Relaxed structures from a DFT study of Co on Si's site in GeSi3 (P-4m2)

They can include metastable forms and reference structures, such as a clean host or a free molecule. Learned potentials proposed many of the starting structures, and made any amorphous part.

A periodic cell (CoGe12Si35, charge -1), relaxed in r2SCAN:
48
Lattice="-3.8855 -7.7711 -5.4926 3.8855 -7.7711 5.4926 -7.7711 3.8855 5.4926" pbc="T T T"
Ge -3.902 -7.73 -5.437
Si -5.953 -5.817 -2.722
Si -1.936 -7.531 -1.609
Si -1.957 -4.136 -1.606
Si -1.943 -11.637 -1.394
Si -5.835 -7.773 -1.409
Si -5.858 -3.864 -1.382
Ge -3.831 -7.737 -0.078
Ge -0.057 -7.748 -0.082
Ge -3.833 -3.92 -0.078
Ge -7.753 -7.775 0.03
Ge -0.016 -11.684 0.053
Ge -7.767 -3.837 0.089
Si -3.888 -9.681 1.373
Si -0.027 -9.692 1.373
Si -7.742 -5.83 1.429
Si -3.889 -5.831 1.387
Si -0.006 -5.836 1.383
Si -3.812 -1.971 1.356
Si 0.023 -1.966 1.356
Si -0.061 -13.591 1.608
Si -7.717 -1.942 1.63
Co -9.719 -1.941 2.487
Si 1.907 -9.766 2.738
Si -1.958 -9.705 2.738
Si -9.703 -5.776 2.725
Si -1.946 -5.834 2.744
Si 1.929 -5.83 2.744
Si -1.904 -1.942 2.72
Si -5.811 -9.702 2.769
Si -5.802 -5.839 2.785
Si -5.69 -1.957 2.752
Si -1.965 -7.778 4.102
Si 1.933 -7.787 4.107
Si -5.8 -3.885 4.112
Si -1.943 -3.883 4.074
Si -5.802 -0.015 4.107
Si -5.825 -11.628 4.152
Si -5.823 -7.785 4.152
Ge -7.828 -0.036 5.403
Ge -0.015 -7.767 5.502
Ge -3.866 -3.892 5.522
Ge -0.013 -3.875 5.494
Ge -3.879 -7.811 5.581
Si -3.901 -5.829 6.931
Si -0.076 -5.817 6.904
Si -3.879 -1.946 6.924
Si -1.975 -5.815 8.294

A periodic cell (CoGe12Si35, charge -1, atomic moments summing to 1.4 μB), relaxed in r2SCAN:
48
Lattice="-3.8855 -7.7711 -5.4926 3.8855 -7.7711 5.4926 -7.7711 3.8855 5.4926" pbc="T T T"
Si -1.946 -9.644 -2.753
Si -5.811 -5.827 -2.772
Si -1.941 -11.629 -1.411
Si -5.823 -7.755 -1.407
Si -1.941 -7.617 -1.433
Si -1.95 -4.053 -1.447
Si -5.83 -3.892 -1.406
Ge -0.003 -15.519 0.013
Ge -3.882 -11.653 -0.001
Ge -0.012 -11.674 0.006
Ge -7.772 -7.759 -0.004
Ge -3.867 -7.763 -0.006
Ge -0.019 -7.769 -0.005
Ge -7.762 -3.856 0.01
Ge -3.869 -3.894 -0.012
Ge -0.019 -3.889 -0.02
Si -3.888 -9.712 1.401
Si -0.002 -9.726 1.39
Si -7.773 -5.81 1.4
Si -3.895 -5.826 1.412
Si 0.007 -5.827 1.405
Si -3.882 -1.945 1.403
Si -0.001 -1.931 1.391
Si 0.094 -13.587 1.485
Si -7.866 -1.935 1.481
Si 1.938 -9.79 2.742
Si -1.939 -9.718 2.742
Si -1.94 -5.824 2.749
Si 1.943 -5.829 2.745
Co -9.714 -1.951 2.724
Si -5.841 -1.942 2.718
Si -1.939 -1.935 2.748
Si -5.827 -9.713 2.753
Si -5.834 -5.824 2.758
Si -5.827 -11.658 4.101
Si -5.833 -7.771 4.1
Si -1.946 -7.773 4.084
Si 1.95 -7.803 4.091
Si -5.838 -3.872 4.088
Si -1.947 -3.882 4.092
Si -5.831 -0.008 4.081
Ge -3.88 -7.794 5.501
Ge 0.002 -7.777 5.489
Ge -3.898 -3.888 5.499
Si -3.889 -5.843 6.894
Si 0.002 -5.831 6.894
Si -3.884 -1.937 6.893
Si -1.943 -5.829 8.24

A periodic cell (CoGe12Si35, charge +1), relaxed in r2SCAN:
48
Lattice="-3.8855 -7.7711 -5.4926 3.8855 -7.7711 5.4926 -7.7711 3.8855 5.4926" pbc="T T T"
Si -5.78 -5.819 -2.734
Co -1.929 -5.826 -2.641
Si -1.954 -7.762 -1.495
Si -1.964 -3.902 -1.491
Si -1.926 -11.675 -1.381
Si -5.827 -7.772 -1.422
Si -5.846 -3.863 -1.389
Ge -3.879 -7.76 -0.038
Ge -11.626 -3.869 0.015
Ge -7.804 -3.869 0.015
Ge -3.883 -3.895 -0.03
Si -3.872 -9.712 1.382
Si -0.006 -9.705 1.396
Si -7.771 -5.835 1.38
Si -3.88 -5.83 1.385
Si -0.014 -5.836 1.388
Si -0.023 -1.95 1.377
Si -3.91 -1.943 1.388
Si 0.176 -13.589 1.526
Si -7.934 -1.939 1.496
Si -5.82 -9.706 2.725
Si -1.945 -9.703 2.743
Si -9.72 -5.86 2.694
Si -5.829 -5.826 2.724
Si -1.949 -5.832 2.743
Si -5.876 -1.952 2.741
Si -1.957 -1.948 2.731
Si -5.827 -11.648 4.075
Si -5.823 -7.768 4.073
Si -1.959 -7.775 4.102
Si 1.948 -7.747 4.123
Si -5.824 -3.893 4.077
Si -1.936 -3.888 4.076
Si -5.824 -0.001 4.072
Ge -7.792 -3.879 5.437
Ge -7.79 -0.022 5.431
Ge -7.734 -7.772 5.506
Ge -3.914 -7.778 5.511
Ge -0.008 -7.771 5.491
Ge -3.878 -3.883 5.474
Ge 0.006 -3.885 5.481
Ge -3.882 -0.008 5.469
Si -3.866 -5.82 6.885
Si 0.035 -5.824 6.889
Si -3.88 -1.945 6.881
Si -5.818 -5.795 8.204
Si -1.917 -5.829 8.229
Si -5.827 -1.943 8.209

A periodic cell (CoGe12Si35, charge -3), relaxed in r2SCAN:
48
Lattice="-3.8855 -7.7711 -5.4926 3.8855 -7.7711 5.4926 -7.7711 3.8855 5.4926" pbc="T T T"
Si -5.825 -5.841 -2.81
Si -1.947 -9.567 -2.732
Si -1.921 -7.44 -1.505
Si -1.97 -4.2 -1.457
Si -1.956 -11.59 -1.44
Si -5.826 -7.747 -1.408
Si -5.818 -3.915 -1.434
Ge -0.031 -15.504 -0.003
Ge -0.047 -11.699 0.007
Ge -0.055 -7.764 -0.017
Ge -3.831 -7.744 -0.036
Ge -3.858 -3.875 -0.012
Ge -0.065 -3.866 -0.01
Ge -7.737 -3.849 -0.007
Si -3.9 -9.695 1.386
Si -0.008 -9.732 1.368
Si -7.784 -5.803 1.399
Si -3.914 -5.818 1.406
Si 0.008 -5.82 1.396
Si -3.886 -1.934 1.415
Si 0.011 -1.912 1.389
Si 0.078 -13.606 1.479
Si -7.883 -1.981 1.513
Co -9.739 -1.913 2.611
Si -1.945 -9.729 2.727
Si -1.949 -5.826 2.739
Si -5.844 -1.932 2.709
Si -1.937 -1.923 2.742
Si 1.904 -9.863 2.761
Si -5.833 -9.719 2.75
Si -5.842 -5.83 2.767
Si 1.924 -5.825 2.753
Si -5.835 -11.666 4.104
Si -5.848 -7.78 4.112
Si -1.967 -7.779 4.074
Si 1.942 -7.838 4.057
Si -5.855 -3.864 4.085
Si -1.961 -3.88 4.082
Si -5.865 -0.009 4.088
Ge -3.887 -7.84 5.517
Ge -0.007 -7.779 5.477
Ge -3.916 -3.904 5.503
Ge -0.011 -3.875 5.485
Ge -3.904 0.015 5.489
Si -3.927 -5.871 6.897
Si -0.029 -5.832 6.888
Si -3.898 -1.942 6.894
Si -1.974 -5.831 8.235

A periodic cell (CoGe12Si35, charge -3, atomic moments summing to 1.3 μB), relaxed in r2SCAN:
48
Lattice="-3.8855 -7.7711 -5.4926 3.8855 -7.7711 5.4926 -7.7711 3.8855 5.4926" pbc="T T T"
Si -5.865 -5.828 -2.769
Si -1.934 -9.657 -2.706
Si -1.93 -7.55 -1.576
Si -1.943 -4.113 -1.573
Si -1.941 -11.639 -1.415
Si -5.815 -7.761 -1.405
Si -5.826 -3.895 -1.401
Ge -0.035 -15.506 0.038
Ge -0.033 -11.696 0.045
Ge -7.759 -7.757 0.015
Ge -3.814 -7.773 -0.049
Ge -0.068 -7.774 -0.047
Ge -3.818 -3.892 -0.049
Ge -0.071 -3.874 -0.043
Ge -7.738 -3.834 0.057
Si -3.897 -9.699 1.398
Si 0 -9.709 1.389
Si -7.763 -5.816 1.426
Si -3.89 -5.832 1.38
Si 0.008 -5.824 1.361
Si -3.853 -1.956 1.392
Si 0.04 -1.943 1.391
Si 0.026 -13.608 1.525
Si -7.8 -1.939 1.559
Co -9.721 -1.942 2.577
Si -1.943 -9.722 2.74
Si -1.932 -5.826 2.727
Si 1.927 -5.827 2.745
Si -5.775 -1.934 2.733
Si -1.914 -1.929 2.73
Si 1.907 -9.773 2.787
Si -5.825 -9.715 2.778
Si -5.809 -5.83 2.777
Si -5.83 -11.651 4.148
Si -5.833 -7.774 4.14
Si -1.957 -7.766 4.076
Si 1.936 -7.791 4.074
Si -5.83 -3.868 4.103
Si -1.942 -3.88 4.077
Si -5.835 -0.008 4.111
Ge -3.866 -7.814 5.548
Ge -0.01 -7.771 5.492
Ge -3.884 -3.895 5.514
Ge -0.005 -3.887 5.5
Si -3.918 -5.84 6.924
Si -0.048 -5.832 6.91
Si -3.882 -1.938 6.909
Si -1.971 -5.821 8.276

A periodic cell (CoGe12Si35, charge -2, atomic moments summing to 0.7 μB), relaxed in r2SCAN:
48
Lattice="-3.8855 -7.7711 -5.4926 3.8855 -7.7711 5.4926 -7.7711 3.8855 5.4926" pbc="T T T"
Ge -3.906 -7.732 -5.451
Si -5.893 -5.825 -2.754
Si -1.943 -9.615 -2.74
Si -1.949 -4.182 -1.555
Si -1.937 -7.495 -1.517
Si -1.948 -11.612 -1.418
Si -5.825 -7.761 -1.401
Si -5.841 -3.886 -1.391
Ge -3.83 -3.914 -0.051
Ge -0.052 -3.904 -0.058
Ge -0.037 -11.684 0.029
Ge -7.764 -7.758 0.021
Ge -3.835 -7.762 -0.034
Ge -0.048 -7.763 -0.035
Ge -7.756 -3.833 0.061
Si -3.893 -9.702 1.397
Si -0.008 -9.712 1.379
Si -7.761 -5.81 1.427
Si -3.897 -5.832 1.402
Si 0.011 -5.828 1.388
Si -3.835 -1.964 1.379
Si 0.022 -1.947 1.373
Si -0.009 -13.575 1.54
Si -7.775 -1.916 1.562
Co -9.724 -1.966 2.542
Si -1.943 -9.72 2.74
Si -1.936 -5.824 2.738
Si -5.751 -1.943 2.728
Si -1.913 -1.934 2.734
Si 1.918 -9.822 2.754
Si -5.82 -9.711 2.773
Si -5.816 -5.834 2.784
Si 1.932 -5.826 2.753
Si -5.829 -11.645 4.141
Si -5.831 -7.78 4.141
Si -1.948 -7.769 4.077
Si 1.949 -7.813 4.086
Si -5.825 -3.871 4.102
Si -1.947 -3.881 4.083
Si -5.818 -0.008 4.097
Ge -3.858 -7.805 5.533
Ge -0.001 -7.779 5.488
Ge -3.888 -3.888 5.515
Ge -0.006 -3.881 5.494
Si -3.906 -5.84 6.913
Si -0.047 -5.831 6.899
Si -3.882 -1.937 6.915
Si -1.968 -5.819 8.267

A periodic cell (CoGe12Si35, atomic moments summing to 0.7 μB), relaxed in r2SCAN:
48
Lattice="-3.8855 -7.7711 -5.4926 3.8855 -7.7711 5.4926 -7.7711 3.8855 5.4926" pbc="T T T"
Ge -3.882 -7.74 -5.457
Si -5.874 -5.818 -2.735
Si -1.94 -7.675 -1.527
Si -1.958 -3.995 -1.522
Si -1.938 -11.657 -1.386
Si -5.83 -7.769 -1.416
Si -5.853 -3.867 -1.387
Ge -3.859 -7.748 -0.05
Ge 0.006 -11.673 0.032
Ge -7.759 -7.779 0.002
Ge -3.866 -3.904 -0.044
Ge -7.784 -3.854 0.052
Si -3.883 -9.697 1.381
Si -0.02 -9.705 1.385
Si -7.753 -5.834 1.402
Si -3.883 -5.83 1.391
Si -0.011 -5.835 1.39
Si -3.855 -1.953 1.377
Si -0.002 -1.954 1.368
Si 0.04 -13.589 1.563
Si -7.806 -1.942 1.56
Si -1.953 -9.705 2.743
Si 1.928 -9.718 2.724
Si -9.711 -5.826 2.705
Si -1.947 -5.832 2.748
Si -5.775 -1.955 2.743
Co -9.711 -1.942 2.706
Si -1.927 -1.944 2.731
Si -5.817 -9.703 2.751
Si -5.816 -5.833 2.757
Si -5.827 -11.636 4.118
Si -5.824 -7.777 4.117
Si -1.962 -7.777 4.104
Si 1.936 -7.767 4.118
Si -5.811 -3.888 4.094
Si -1.942 -3.885 4.079
Si -5.812 -0.008 4.088
Ge -7.8 -3.873 5.437
Ge -7.8 -0.025 5.427
Ge -3.895 -7.795 5.548
Ge -0.014 -7.765 5.501
Ge -3.875 -3.888 5.501
Ge -0.006 -3.878 5.49
Si -3.885 -5.826 6.91
Si -0.028 -5.817 6.901
Si -3.881 -1.946 6.905
Si -5.836 -1.945 8.226
Si -1.951 -5.82 8.266

A periodic cell (CoGe12Si35, charge -1), relaxed in r2SCAN:
48
Lattice="-3.8855 -7.7711 -5.4926 3.8855 -7.7711 5.4926 -7.7711 3.8855 5.4926" pbc="T T T"
Co -3.879 -5.829 -3.824
Si -5.886 -5.83 -2.957
Si -5.833 -7.733 -1.496
Si -1.926 -7.745 -1.466
Si -5.829 -3.93 -1.496
Si -1.93 -3.922 -1.466
Si -1.899 -11.68 -1.338
Ge -3.887 -7.757 -0.066
Ge -3.887 -3.91 -0.063
Ge -7.745 -7.766 -0.015
Ge -7.732 -3.901 -0.022
Ge 0.014 -15.319 0.175
Ge -0.004 -11.869 0.177
Si -3.848 -1.956 1.349
Si -0.01 -9.755 1.423
Si -3.907 -9.701 1.359
Si -7.751 -5.836 1.404
Si -3.898 -5.839 1.375
Si 0.013 -5.828 1.401
Si -7.65 -1.952 1.386
Si 0.038 -1.901 1.412
Si -9.645 -1.948 2.562
Si -1.971 -9.71 2.722
Si -1.947 -5.826 2.72
Si -5.75 -1.951 2.736
Si -1.924 -1.943 2.712
Si -5.822 -9.711 2.755
Si 1.92 -9.692 2.789
Si -5.82 -5.855 2.77
Si -9.681 -5.849 2.771
Si 1.948 -5.822 2.76
Si -1.961 -7.767 4.063
Si -5.814 -3.894 4.085
Si -1.957 -3.88 4.061
Si -5.814 -0.003 4.081
Si -5.862 -11.625 4.152
Si -5.865 -7.801 4.15
Si 1.984 -7.737 4.162
Ge -3.878 -7.769 5.503
Ge -0.027 -7.754 5.478
Ge -7.776 -3.902 5.474
Ge -3.883 -3.889 5.506
Ge -0.026 -3.887 5.471
Ge -7.768 0.013 5.47
Si -3.925 -5.828 6.92
Si -0.131 -5.814 6.893
Si -3.882 -1.938 6.896
Si -2.015 -5.805 8.281

A periodic cell (CoGe12Si35, charge -1, atomic moments summing to 1.5 μB), relaxed in r2SCAN:
48
Lattice="-3.8855 -7.7711 -5.4926 3.8855 -7.7711 5.4926 -7.7711 3.8855 5.4926" pbc="T T T"
Si -5.749 -5.829 -2.799
Si -2.02 -5.828 -2.803
Si -1.937 -9.695 -2.736
Si -1.934 -11.657 -1.412
Si -5.836 -7.745 -1.41
Si -1.93 -7.749 -1.413
Si -5.837 -3.909 -1.409
Si -1.938 -3.904 -1.412
Ge 0 -11.8 0.006
Ge -7.767 -7.769 0.008
Ge -3.879 -7.769 -0.015
Ge -0.002 -7.8 0.003
Ge -7.767 -3.87 0.006
Ge -3.884 -3.877 -0.01
Ge -0.006 -3.852 -0.003
Co 0.001 -13.604 1.437
Si 0.004 -9.787 1.407
Si -3.874 -9.716 1.382
Si -7.773 -5.82 1.402
Si -3.885 -5.827 1.391
Si 0 -5.828 1.398
Si -7.792 -1.939 1.435
Si -3.88 -1.938 1.402
Si 0.008 -1.869 1.408
Si -5.813 -9.718 2.728
Si -1.939 -9.732 2.748
Si -5.824 -5.827 2.744
Si -1.944 -5.833 2.747
Si 1.935 -5.83 2.737
Si -5.827 -1.938 2.744
Si 1.946 -9.733 2.751
Si -1.936 -1.924 2.751
Si -5.827 -11.653 4.083
Si -5.835 -7.78 4.08
Si -1.939 -7.782 4.091
Si 1.948 -7.773 4.087
Si -5.827 -3.887 4.087
Si -1.929 -3.882 4.082
Si -5.827 0.006 4.09
Ge -7.765 -11.518 5.494
Ge -3.89 -7.789 5.494
Ge 0.006 -7.762 5.498
Ge -3.878 -3.889 5.488
Ge 0.011 -3.902 5.492
Si -3.888 -5.838 6.888
Si 0.02 -5.83 6.924
Si -3.886 -1.949 6.891
Si -1.944 -5.83 8.23

A periodic cell (CoGe12Si35, charge +1), relaxed in r2SCAN:
48
Lattice="-3.8855 -7.7711 -5.4926 3.8855 -7.7711 5.4926 -7.7711 3.8855 5.4926" pbc="T T T"
Ge -3.869 -7.729 -5.43
Si -5.69 -5.819 -2.806
Si -2.088 -5.821 -2.833
Si -1.934 -11.65 -1.365
Si -5.801 -7.755 -1.412
Si -1.982 -7.762 -1.413
Si -5.79 -3.88 -1.411
Si -1.978 -3.877 -1.414
Ge -3.889 -11.636 0.014
Ge -7.761 -7.753 -0.008
Ge -3.891 -7.764 0.022
Ge -7.75 -3.889 -0.011
Ge -3.885 -3.872 0.024
Ge 0.012 -11.659 0.068
Co -0.01 -13.585 1.343
Si -3.878 -9.704 1.424
Si -7.768 -5.822 1.403
Si -3.889 -5.821 1.421
Si -0.004 -5.814 1.429
Si -7.817 -1.935 1.393
Si -3.905 -1.923 1.416
Si -0.01 -1.946 1.439
Si 0.006 -9.679 1.455
Si -5.83 -9.697 2.76
Si -1.94 -9.692 2.774
Si -9.706 -5.819 2.753
Si -5.838 -5.813 2.762
Si -1.947 -5.813 2.765
Si -5.858 -1.931 2.752
Si -1.958 -1.933 2.762
Si -5.821 -11.632 4.109
Si -5.825 -7.765 4.116
Si -1.942 -7.749 4.116
Si 1.949 -7.733 4.132
Si -5.832 -3.872 4.096
Si -1.949 -3.873 4.108
Si -5.824 0.012 4.09
Ge -3.885 -7.754 5.512
Ge -0.002 -7.753 5.513
Ge -7.787 -3.858 5.467
Ge -3.892 -3.87 5.506
Ge -7.782 -0.001 5.461
Si -3.87 -5.809 6.908
Si 0.048 -5.803 6.904
Si -3.877 -1.927 6.897
Si -5.817 -1.919 8.246
Si -5.805 -5.806 8.264
Si -1.921 -5.815 8.254

A periodic cell (CoGe12Si35, charge -3), relaxed in r2SCAN:
48
Lattice="-3.8855 -7.7711 -5.4926 3.8855 -7.7711 5.4926 -7.7711 3.8855 5.4926" pbc="T T T"
Si -5.754 -5.816 -2.866
Si -1.939 -9.701 -2.727
Si -5.839 -7.715 -1.451
Si -1.908 -11.673 -1.411
Si -1.912 -7.726 -1.444
Si -5.865 -3.944 -1.432
Si -1.928 -3.942 -1.428
Ge -3.876 -7.771 -0.051
Ge 0.016 -15.277 0.029
Ge -7.752 -7.774 -0.005
Ge -0.005 -7.841 0.011
Ge -7.777 -3.866 0.007
Ge -3.892 -3.891 -0.039
Ge -0.013 -3.838 0.01
Ge -0.029 -11.965 0.079
Si -0.007 -9.858 1.377
Si -3.883 -9.72 1.355
Si -7.774 -5.824 1.403
Si -3.888 -5.836 1.379
Si 0.01 -5.843 1.375
Si -3.861 -1.953 1.385
Si -7.776 -1.938 1.443
Si 0.03 -1.824 1.38
Co 0.015 -13.645 1.553
Si -1.947 -9.752 2.729
Si 1.919 -9.758 2.747
Si -5.81 -9.732 2.72
Si -5.82 -5.853 2.746
Si -1.937 -5.844 2.729
Si 1.926 -5.847 2.735
Si -9.774 -1.94 2.654
Si -5.804 -1.949 2.732
Si -1.914 -1.917 2.731
Si -5.849 -11.671 4.074
Si -5.879 -7.806 4.096
Si -1.938 -7.8 4.072
Si 1.986 -7.798 4.071
Si -5.827 -3.901 4.077
Si -1.93 -3.881 4.061
Si -5.829 -0.004 4.084
Ge -3.896 -7.802 5.48
Ge 0.023 -7.775 5.471
Ge -3.881 -3.902 5.485
Ge 0.011 -3.92 5.475
Si -3.905 -5.858 6.888
Si -0.001 -5.851 6.91
Si -3.891 -1.957 6.887
Si -1.954 -5.847 8.213

A periodic cell (CoGe12Si35, charge -3, atomic moments summing to 1.5 μB), relaxed in r2SCAN:
48
Lattice="-3.8855 -7.7711 -5.4926 3.8855 -7.7711 5.4926 -7.7711 3.8855 5.4926" pbc="T T T"
Si -5.821 -5.834 -2.864
Si -1.942 -9.713 -2.743
Si -5.853 -7.739 -1.462
Si -1.909 -7.729 -1.458
Si -5.863 -3.928 -1.46
Si -1.876 -11.646 -1.372
Si -1.908 -3.916 -1.448
Ge -3.881 -7.769 -0.061
Ge -3.882 -3.892 -0.064
Ge -7.756 -7.778 0.012
Ge -0.007 -7.783 0.007
Ge -7.769 -3.868 0.001
Ge 0.003 -3.874 0.009
Ge -0.001 -15.338 0.145
Ge -0.005 -11.859 0.15
Si -0.013 -9.762 1.355
Si -3.907 -9.711 1.366
Si -7.764 -5.819 1.406
Si -3.882 -5.829 1.364
Si 0.023 -5.83 1.401
Si -7.734 -1.935 1.427
Si -3.854 -1.95 1.36
Si 0.035 -1.894 1.352
Co 0.005 -13.602 1.612
Si -9.718 -1.929 2.646
Si -1.954 -9.724 2.718
Si 1.897 -9.715 2.749
Si -5.808 -5.834 2.747
Si -1.939 -5.833 2.73
Si -5.775 -1.94 2.73
Si -1.909 -1.936 2.711
Si -5.824 -9.713 2.766
Si 1.939 -5.831 2.786
Si -5.882 -11.658 4.126
Si -5.888 -7.764 4.12
Si -1.954 -7.784 4.072
Si 2.007 -7.787 4.116
Si -5.821 -3.88 4.085
Si -1.938 -3.876 4.067
Si -5.819 -0.002 4.087
Ge -3.899 -7.775 5.492
Ge 0.01 -7.761 5.465
Ge -3.879 -3.892 5.504
Ge 0.01 -3.905 5.475
Si -3.914 -5.839 6.914
Si -0.043 -5.838 6.908
Si -3.895 -1.947 6.914
Si -1.969 -5.819 8.244

A periodic cell (CoGe12Si35, charge -2, atomic moments summing to 0.8 μB), relaxed in r2SCAN:
48
Lattice="-3.8855 -7.7711 -5.4926 3.8855 -7.7711 5.4926 -7.7711 3.8855 5.4926" pbc="T T T"
Si -5.832 -5.843 -2.884
Si -5.852 -7.738 -1.456
Si -5.854 -3.938 -1.46
Si -1.906 -11.67 -1.39
Si -1.907 -7.741 -1.447
Si -1.92 -3.925 -1.445
Ge -3.88 -7.767 -0.063
Ge -3.887 -3.898 -0.058
Ge -7.759 -7.776 0.001
Ge 0.002 -7.818 0.003
Ge -7.759 -3.876 -0.009
Ge -0.003 -3.849 -0.004
Ge 0.008 -15.288 0.094
Ge -0.005 -11.917 0.089
Si -0.005 -9.815 1.392
Si -3.891 -9.714 1.351
Si -7.768 -5.825 1.398
Si -3.89 -5.837 1.366
Si 0.011 -5.833 1.385
Si -3.855 -1.954 1.365
Si -7.713 -1.94 1.413
Si 0.029 -1.85 1.389
Co 0.013 -13.602 1.611
Si -9.691 -1.95 2.63
Si -5.812 -9.717 2.73
Si -1.956 -9.737 2.72
Si -5.818 -5.843 2.743
Si -1.944 -5.838 2.72
Si 1.934 -5.833 2.745
Si -5.777 -1.945 2.731
Si -1.92 -1.932 2.721
Si 1.92 -9.723 2.763
Si -9.7 -5.828 2.761
Si -5.858 -11.641 4.108
Si -5.863 -7.788 4.102
Si -1.948 -7.787 4.062
Si 1.978 -7.765 4.112
Si -5.82 -3.894 4.078
Si -1.94 -3.885 4.057
Si -5.823 0.001 4.083
Ge -3.886 -7.783 5.482
Ge -0.006 -7.764 5.475
Ge -3.879 -3.896 5.49
Ge -0.003 -3.908 5.469
Si -3.914 -5.842 6.899
Si -0.062 -5.833 6.906
Si -3.889 -1.952 6.894
Si -1.986 -5.82 8.244

A periodic cell (CoGe12Si35, charge -2, atomic moments summing to 2.2 μB), relaxed in r2SCAN:
48
Lattice="-3.8855 -7.7711 -5.4926 3.8855 -7.7711 5.4926 -7.7711 3.8855 5.4926" pbc="T T T"
Si -5.729 -5.831 -2.808
Si -2.042 -5.819 -2.809
Si -1.948 -9.701 -2.747
Si -1.909 -11.639 -1.4
Si -5.835 -7.745 -1.424
Si -1.93 -7.739 -1.429
Si -5.839 -3.915 -1.422
Si -1.929 -3.908 -1.427
Ge -3.868 -11.673 0.002
Ge -7.764 -7.775 0.005
Ge -3.879 -7.776 -0.017
Ge -0.007 -7.778 0.005
Ge -7.772 -3.868 0.001
Ge -3.878 -3.876 -0.021
Ge -0.006 -3.876 0.006
Ge -0.003 -15.464 0.051
Ge 0.001 -11.739 0.055
Co 0.001 -13.604 1.408
Si -3.887 -9.716 1.394
Si -0.002 -9.738 1.377
Si -7.772 -5.82 1.397
Si -3.877 -5.823 1.382
Si 0.015 -5.829 1.401
Si -7.802 -1.94 1.435
Si -3.878 -1.941 1.392
Si 0.007 -1.92 1.38
Si -1.938 -9.725 2.745
Si 1.928 -9.725 2.741
Si -5.816 -5.824 2.738
Si -1.937 -5.833 2.746
Si -5.824 -1.938 2.738
Si -1.931 -1.935 2.746
Si -5.824 -9.716 2.759
Si 1.943 -5.831 2.767
Si -5.851 -11.669 4.097
Si -5.856 -7.757 4.091
Si -1.943 -7.782 4.092
Si 1.974 -7.793 4.091
Si -5.828 -3.881 4.086
Si -1.932 -3.884 4.086
Si -5.828 0.001 4.088
Ge -3.898 -7.784 5.493
Ge 0.016 -7.763 5.487
Ge -3.881 -3.889 5.499
Si -3.89 -5.841 6.895
Si 0.032 -5.838 6.921
Si -3.888 -1.945 6.903
Si -1.934 -5.829 8.228

A periodic cell (CoGe12Si35, atomic moments summing to 0.9 μB), relaxed in r2SCAN:
48
Lattice="-3.8855 -7.7711 -5.4926 3.8855 -7.7711 5.4926 -7.7711 3.8855 5.4926" pbc="T T T"
Ge -3.872 -7.679 -5.408
Si -5.801 -5.83 -2.879
Si -5.82 -7.75 -1.456
Si -5.813 -3.911 -1.455
Si -1.928 -11.668 -1.365
Si -1.945 -7.758 -1.438
Si -1.948 -3.912 -1.441
Ge -7.754 -7.767 -0.014
Ge -3.887 -7.764 -0.031
Ge -7.739 -3.898 -0.016
Ge -3.885 -3.899 -0.029
Ge 0.002 -11.736 0.088
Si -3.892 -9.706 1.383
Si -0.001 -9.717 1.44
Si -7.758 -5.835 1.398
Si -3.89 -5.836 1.391
Si 0.006 -5.829 1.412
Si -7.726 -1.952 1.398
Si -3.872 -1.949 1.375
Si 0.016 -1.938 1.427
Co 0.002 -13.6 1.452
Si -9.737 -1.952 2.613
Si -5.825 -9.713 2.749
Si -1.958 -9.708 2.744
Si -1.946 -5.827 2.739
Si -5.796 -1.948 2.739
Si -1.942 -1.944 2.735
Si 1.945 -9.706 2.777
Si -9.69 -5.834 2.758
Si -5.825 -5.839 2.759
Si -5.83 -11.638 4.119
Si -5.837 -7.79 4.121
Si -1.953 -7.766 4.087
Si 1.955 -7.747 4.136
Si -5.818 -3.89 4.086
Si -1.952 -3.884 4.081
Si -5.818 -0.003 4.081
Ge -3.881 -7.775 5.506
Ge -0.018 -7.759 5.496
Ge -7.774 -3.886 5.468
Ge -3.885 -3.889 5.503
Ge -0.017 -3.885 5.489
Ge -7.771 -0.002 5.463
Si -3.901 -5.83 6.907
Si -0.045 -5.816 6.904
Si -3.88 -1.941 6.891
Si -5.819 -1.937 8.245
Si -1.974 -5.82 8.259
